Relaxed crystal structures

Nb5Si3 (I4/mcm), relaxed in PBEsol:
{"group": "I4/mcm", "cell": {"a": 6.548, "c": 11.807}, "sites": [["Nb", "4c", 0, 0, 0], ["Nb", "16l", 0.166, 0.666, 0.1492], ["Si", "4a", 0, 0, 0.25], ["Si", "8h", 0.3706, 0.8706, 0]]}
